Relaxed surfaces of KNbTeO6 (P-31c)

Miller indices refer to the conventional cell with roughly a = 5.4 Å, c = 11.9 Å. A slab's termination, or an adsorbate's site, needn't be the most stable one. Unless it was free, the lattice is the bulk crystal's, which may come from another functional.

A (0001) slab (4 K, 4 Nb, 24 O and 4 Te atoms), relaxed in r2SCAN:
36
Lattice="5.3069 0 0 0 9.1918 0 0 0 27.2926" pbc="T T F"
K 0.095 9.007 8.157
O 1.652 2.666 9.477
O 4.252 1.689 9.565
O 4.762 4.687 9.566
O 1.55 6.52 9.694
O 2.118 9.18 9.698
O 4.279 7.414 9.78
Nb 0.033 3.084 10.488
Te 2.67 1.533 10.696
Te 5.306 6.124 10.755
Nb 2.632 7.641 10.966
O 3.703 2.808 11.676
O 0.619 4.598 11.73
O 1.106 1.878 11.754
O 3.203 0.081 11.896
O 3.713 6.275 11.872
O 0.963 7.334 11.957
K 2.591 4.376 13.607
K 0.063 0.22 13.686
O 1.691 6.453 15.335
O 4.757 4.514 15.397
O 4.247 7.513 15.421
O 1.547 2.718 15.539
O 4.257 1.788 15.617
O 2.035 9.19 15.563
Nb 0.022 6.147 16.326
Te 2.654 7.663 16.538
Te 5.29 3.063 16.597
Nb 2.62 1.512 16.805
O 3.682 6.373 17.513
O 0.535 4.608 17.595
O 1.103 7.267 17.598
O 3.708 2.907 17.727
O 3.198 9.1 17.726
O 1.002 1.93 17.816
K 2.559 4.781 19.136

A (0001) slab (2 K, 2 Nb, 12 O and 2 Te atoms), relaxed in r2SCAN with the first 6 atoms held:
18
Lattice="5.3069 0 0 -2.6534 4.5959 0 0 0 25.4484" pbc="T T F"
Te 2.653 1.532 10.713
Nb 0 3.064 10.713
O 3.232 0.043 11.802
O 1.075 1.775 11.802
O 3.654 2.777 11.802
K 0 0 13.646
K 0 0 8.304
O 2.201 0.031 9.525
O 4.179 1.89 9.525
O 1.58 2.674 9.525
O -1.066 1.858 15.157
O 1.577 2.744 15.157
O -0.511 4.59 15.157
Te 0 3.064 16.197
Nb 2.653 1.532 16.483
O 0.946 1.798 17.327
O -1.57 2.878 17.327
O 0.624 4.516 17.327
